Relaxed structures from a DFT study of one Li atom on free-standing monolayer 1T-HfSe2 with two Se vacancies, one in each face and as close as they can be

They can include metastable forms and reference structures, such as a clean host or a free molecule. Learned potentials proposed many of the starting structures, and made any amorphous part.

A slab (Hf16LiSe30, net moment 1 μB), relaxed in r2SCAN+rVV10:
47
Lattice="15.019 0 0 -7.5095 13.0068 0 0 0 17" pbc="T T F"
Se 0.87 2.652 6.539
Se 4.795 2.767 6.503
Se -0.98 5.937 6.54
Se 2.849 5.957 6.537
Se -2.852 9.191 6.514
Se -4.735 12.461 6.467
Se -0.908 12.517 6.524
Se 8.504 2.731 6.638
Se 12.223 2.668 6.643
Se 10.298 5.93 6.586
Se 6.595 5.983 6.631
Se 0.938 9.223 6.557
Se 8.424 9.206 6.558
Se 4.7 9.297 6.667
Se 2.886 12.458 6.68
Hf 2.924 1.701 7.868
Hf -6.437 11.278 8.042
Hf -2.767 11.369 8.012
Hf 0.947 4.919 8.07
Hf -0.962 8.122 8.061
Hf 2.761 8.064 8.105
Hf 10.332 8.06 8.116
Hf 0.851 11.381 8.117
Hf 6.627 1.667 8.157
Hf -0.966 1.813 8.192
Hf 4.73 4.909 8.18
Hf 12.162 4.933 8.165
Hf 6.566 8.114 8.199
Hf 10.304 1.637 8.251
Hf 8.454 4.883 8.251
Hf 4.421 11.236 8.4
Se 4.611 0.552 9.623
Se 2.765 3.691 9.608
Se 6.641 10.468 9.603
Se 12.35 0.508 9.68
Se -0.892 3.811 9.734
Se 0.901 7.023 9.672
Se -2.809 7.078 9.712
Se 4.659 7.051 9.734
Se -1.002 10.294 9.661
Se -4.693 10.37 9.68
Se 8.414 0.511 9.75
Se 6.544 3.784 9.756
Se 10.349 3.807 9.791
Se 8.463 7.097 9.76
Se 2.655 10.208 9.832
Li -5.108 12.812 10.533

A slab (Hf16LiSe30, net moment 1 μB), relaxed in r2SCAN+rVV10:
47
Lattice="15.019 0 0 -7.5095 13.0068 0 0 0 17" pbc="T T F"
Se 0.915 2.659 6.577
Se 12.162 2.697 6.605
Se 4.767 2.755 6.575
Se -0.97 5.949 6.57
Se 10.275 5.935 6.579
Se 2.851 5.965 6.562
Se -2.845 9.196 6.57
Se 0.941 9.217 6.601
Se 8.414 9.189 6.606
Se -4.752 12.473 6.578
Se -0.921 12.497 6.561
Se 8.45 2.717 6.675
Se 6.576 5.964 6.676
Se 4.702 9.288 6.737
Se 2.883 12.439 6.737
Hf 2.945 1.703 7.987
Hf -0.982 1.895 8.132
Hf 0.955 4.929 8.099
Hf -0.956 8.122 8.096
Hf -6.361 11.213 8.134
Hf -2.766 11.373 8.099
Hf 6.605 1.629 8.243
Hf 10.286 1.657 8.227
Hf 4.712 4.91 8.243
Hf 12.145 4.949 8.159
Hf 10.356 8.047 8.16
Hf 2.762 8.06 8.168
Hf 6.576 8.084 8.227
Hf 0.85 11.373 8.168
Hf 8.448 4.88 8.28
Hf 4.397 11.212 8.461
Se 4.599 0.54 9.673
Se 12.345 0.543 9.674
Se 2.764 3.716 9.673
Se 0.898 7.018 9.708
Se -2.79 7.063 9.744
Se -0.985 10.279 9.708
Se 6.64 10.424 9.675
Se 8.438 0.527 9.792
Se -0.907 3.816 9.751
Se 6.561 3.791 9.816
Se 10.357 3.799 9.787
Se 4.673 7.047 9.793
Se 8.466 7.074 9.788
Se -4.66 10.317 9.752
Se 2.655 10.207 9.92
Li 7.088 12.767 10.439

A slab (Hf16LiSe30, net moment 1 μB), relaxed in r2SCAN+rVV10:
47
Lattice="15.019 0 0 -7.5095 13.0068 0 0 0 17" pbc="T T F"
Se 0.852 2.672 6.438
Se 4.823 2.776 6.398
Se -4.763 12.396 6.439
Se -1.002 5.938 6.505
Se 2.834 5.943 6.475
Se 10.28 5.927 6.541
Se -2.861 9.157 6.505
Se 0.924 9.196 6.53
Se -0.939 12.477 6.475
Se 8.494 2.709 6.606
Se 12.207 2.673 6.593
Se 6.6 5.989 6.606
Se 8.426 9.223 6.595
Se 4.693 9.262 6.656
Se 2.865 12.426 6.655
Hf 2.921 1.678 7.679
Hf 0.928 4.924 7.999
Hf -0.961 8.107 8.043
Hf -2.773 11.335 8
Hf 6.612 1.642 8.107
Hf -0.946 1.833 8.13
Hf 4.736 4.892 8.107
Hf 12.149 4.922 8.126
Hf 2.762 8.043 8.089
Hf 10.345 8.047 8.126
Hf -6.386 11.257 8.133
Hf 0.844 11.364 8.089
Hf 10.314 1.614 8.189
Hf 8.46 4.876 8.218
Hf 6.563 8.112 8.19
Hf 4.396 11.201 8.378
Se 4.546 0.546 9.526
Se 2.753 3.651 9.526
Se 12.376 0.491 9.593
Se 0.899 6.995 9.631
Se -0.994 10.275 9.632
Se 6.62 10.46 9.593
Se 8.41 0.52 9.707
Se -0.883 3.8 9.701
Se 6.531 3.762 9.716
Se 10.345 3.779 9.74
Se -2.793 7.049 9.699
Se 4.663 7.01 9.708
Se 8.453 7.056 9.74
Se -4.651 10.328 9.703
Se 2.644 10.189 9.832
Li 2.317 1.328 10.602

A slab (Hf16Se30), relaxed in r2SCAN+rVV10:
46
Lattice="15.019 0 0 -7.5095 13.0068 0 0 0 17" pbc="T T F"
Se 4.848 2.802 6.807
Se 12.156 2.723 6.901
Se -0.955 5.948 6.898
Se 10.296 5.948 6.895
Se 2.84 5.953 6.868
Se -2.839 9.209 6.899
Se 0.93 9.21 6.896
Se 8.434 9.169 6.903
Se -0.939 12.494 6.868
Se 0.896 2.585 6.994
Se 8.484 2.722 6.973
Se 6.598 5.992 6.973
Se 4.694 9.272 7.022
Se 2.865 12.439 7.02
Se -4.826 12.495 6.996
Hf 3.085 1.786 8.244
Hf 0.953 4.909 8.433
Hf -0.957 8.121 8.417
Hf -2.785 11.38 8.433
Hf 6.657 1.635 8.537
Hf -1.096 1.921 8.498
Hf 4.743 4.953 8.534
Hf 12.15 4.965 8.495
Hf 10.373 8.043 8.497
Hf 2.755 8.054 8.459
Hf -6.396 11.1 8.499
Hf 0.841 11.368 8.457
Hf 10.297 1.63 8.552
Hf 8.461 4.887 8.577
Hf 6.558 8.106 8.555
Hf 4.4 11.215 8.73
Se 12.342 0.507 9.973
Se 4.626 0.575 9.965
Se 2.809 3.724 9.966
Se 0.903 7.017 10.02
Se -0.982 10.284 10.02
Se 6.606 10.44 9.975
Se 8.443 0.517 10.107
Se -0.923 3.842 10.102
Se 6.567 3.795 10.105
Se 10.342 3.794 10.094
Se -2.79 7.061 10.088
Se 4.667 7.057 10.109
Se 8.455 7.062 10.095
Se -4.645 10.29 10.103
Se 2.654 10.207 10.193
